Relaxed surfaces of Hf3Be5Cu (P-62m)

Miller indices refer to the conventional cell with roughly a = 6.7 Å, c = 3.2 Å. A slab's termination, or an adsorbate's site, needn't be the most stable one. Unless it was free, the lattice is the bulk crystal's, which may come from another functional.

A (11-21) slab (25 Be, 5 Cu and 15 Hf atoms), relaxed in r2SCAN with the first 14 atoms held:
45
Lattice="7.3568 0 0 -1.6399 7.1717 0 0 0 24.9443" pbc="T T F"
Be 6.396 1.871 10.574
Cu 3.397 4.262 10.574
Be 0.399 6.653 10.574
Be 5.37 0.666 12.08
Be 2.371 2.974 12.142
Be -0.547 5.383 12.08
Hf 0.732 0.918 12.462
Hf 5.09 3.268 12.492
Hf 2.052 5.69 12.492
Be 3.397 1.186 12.864
Be 0.399 3.576 12.864
Cu 4.756 5.967 12.864
Be 6.729 2.371 14.37
Be 0.812 7.088 14.37
Be 4.278 2.205 7.88
Be 1.196 4.662 7.88
Hf 3.851 4.831 7.929
Be 5.548 6.96 7.888
Hf 2.453 0.057 7.959
Hf -0.491 2.404 7.959
Cu 2.171 2.723 8.319
Be 5.158 0.313 8.399
Be -0.845 5.097 8.399
Be 5.399 3.625 9.697
Be 2.33 6.071 9.697
Be 0.988 1.239 9.782
Hf 3.684 1.507 10.292
Hf 0.648 3.927 10.292
Hf 5.055 6.341 10.269
Be 3.814 4.785 14.597
Hf 5.075 0.334 14.682
Hf 2.154 2.702 14.69
Hf -0.806 5.022 14.682
Cu 0.443 0.556 15.233
Be 4.812 2.978 15.28
Be 1.83 5.355 15.28
Be 4.964 6.227 16.539
Be 3.727 1.508 16.602
Be 0.64 3.969 16.602
Hf 6.336 1.8 17.017
Hf 0.342 6.578 17.017
Hf 3.326 4.172 17.092
Be 5.938 4.385 17.059
Be 2.951 6.766 17.059
Cu 1.643 2.061 17.246

A (0001) slab (20 Be, 4 Cu and 12 Hf atoms), relaxed in r2SCAN with the first 18 atoms held:
36
Lattice="6.6426 0 0 -3.3213 5.7527 0 0 0 26.0668" pbc="T T F"
Hf 4.399 0 10.662
Hf 1.122 1.943 10.662
Hf -2.2 3.81 10.662
Cu 0 0 12.243
Be 2.274 0 12.243
Be 3.321 1.918 12.243
Be -1.137 1.969 12.243
Be 0 3.835 12.243
Be 2.184 3.784 12.243
Hf 4.399 0 13.824
Hf 1.122 1.943 13.824
Hf -2.2 3.81 13.824
Cu 0 0 15.405
Be 2.274 0 15.405
Be 3.321 1.918 15.405
Be -1.137 1.969 15.405
Be 0 3.835 15.405
Be 2.184 3.784 15.405
Hf 4.415 0 7.595
Hf 1.114 1.929 7.595
Hf -2.208 3.824 7.595
Cu 0 0 9.004
Be 2.276 0 9.022
Be 3.321 1.918 9.026
Be -1.138 1.971 9.022
Be 0 3.835 9.026
Be 2.183 3.782 9.022
Hf 4.393 0 16.98
Hf 1.125 1.948 16.98
Hf -2.196 3.804 16.98
Be 2.25 0 18.423
Be -1.125 1.949 18.423
Be 3.321 1.918 18.413
Be 0 3.835 18.413
Be 2.196 3.804 18.423
Cu 0 0 18.636

A (30-32) slab (45 Be, 9 Cu and 27 Hf atoms), relaxed in r2SCAN:
81
Lattice="6.6426 0 0 0 14.9116 0 0 0 24.8242" pbc="T T F"
Hf 1.083 0.653 7.602
Hf 1.178 5.723 7.624
Hf 1.101 10.621 7.622
Cu 0.045 3.168 7.708
Be 2.182 3.251 7.874
Be 0.077 8.226 7.945
Be 0.08 13.17 7.94
Be 2.128 13.217 7.892
Be 2.13 8.2 7.956
Hf 4.417 4.086 8.729
Hf 4.427 9.093 8.652
Hf 4.448 14.042 8.666
Cu 3.361 11.564 8.785
Be 3.319 1.627 8.886
Be 5.49 1.588 8.91
Be 3.335 6.642 8.936
Be 5.502 6.667 8.9
Be 5.577 11.576 8.904
Cu 0.008 4.889 9.816
Be 2.267 4.895 9.845
Be 2.182 9.774 9.824
Be 6.641 9.823 9.808
Be 0.016 14.79 9.815
Be 2.188 14.827 9.788
Hf 1.102 2.329 10.097
Hf 1.115 7.329 10.144
Hf 1.113 12.261 10.142
Be 3.321 3.41 11.042
Be 3.328 8.379 11.024
Be 5.475 8.412 10.983
Cu 3.35 13.353 11.045
Be 5.584 13.351 11.047
Be 5.498 3.37 11.07
Hf 4.429 0.924 11.245
Hf 4.387 5.85 11.275
Hf 4.442 10.82 11.282
Be 2.241 2.093 12.358
Be 6.587 2.055 12.391
Hf 1.121 4.513 12.434
Be 2.321 7.04 12.412
Cu 6.569 7.04 12.412
Hf 1.121 9.567 12.391
Be 6.587 12.025 12.433
Hf 1.057 14.496 12.412
Be 2.241 11.987 12.466
Hf 4.442 3.26 13.542
Hf 4.387 8.23 13.55
Hf 4.429 13.156 13.579
Cu 3.35 0.727 13.78
Be 5.584 0.729 13.777
Be 3.328 5.701 13.8
Be 5.475 5.668 13.841
Be 3.321 10.67 13.783
Be 5.498 10.71 13.754
Hf 1.113 1.819 14.682
Hf 1.115 6.751 14.68
Hf 1.102 11.751 14.727
Be 2.182 4.306 15
Be 6.641 4.257 15.017
Cu 0.008 9.191 15.008
Be 2.267 9.185 14.979
Be 0.016 14.202 15.009
Be 2.188 14.164 15.036
Be 5.577 2.504 15.92
Be 3.335 7.438 15.888
Be 5.502 7.413 15.924
Be 3.319 12.453 15.938
Be 5.49 12.492 15.915
Cu 3.361 2.516 16.039
Hf 4.417 9.994 16.095
Hf 4.448 0.038 16.158
Hf 4.427 4.987 16.172
Be 0.08 0.91 16.884
Be 2.128 0.863 16.932
Be 0.077 5.854 16.879
Be 2.13 5.88 16.869
Be 2.182 10.829 16.95
Cu 0.045 10.912 17.116
Hf 1.101 3.459 17.203
Hf 1.178 8.357 17.2
Hf 1.083 13.427 17.222

A (10-10) slab (15 Be, 3 Cu and 9 Hf atoms), relaxed in r2SCAN with the first 9 atoms held:
27
Lattice="3.1619 0 0 0 6.6426 0 0 0 30.3405" pbc="T T F"
Be 1.581 1.048 13.253
Cu 1.581 3.321 13.253
Hf 0 5.565 13.253
Be 1.581 0 15.17
Hf 0 2.2 15.195
Be 1.581 4.458 15.222
Be 1.581 1.137 17.036
Be 1.581 3.321 17.088
Hf 0 5.521 17.063
Be 1.581 4.335 7.53
Cu 1.581 6.562 7.472
Hf 0 2.203 7.633
Be 1.581 3.319 9.442
Hf 0 5.525 9.43
Be 1.581 1.132 9.465
Hf 0 2.191 11.294
Be 1.581 4.452 11.288
Be 1.581 6.629 11.335
Hf 0 2.249 19.016
Be 1.581 4.376 19.004
Cu 1.581 6.633 18.999
Be 1.581 1.129 20.941
Be 1.581 3.3 20.909
Hf 0 5.501 20.972
Hf 0 2.214 22.707
Be 1.581 4.421 22.767
Be 1.581 6.623 22.771
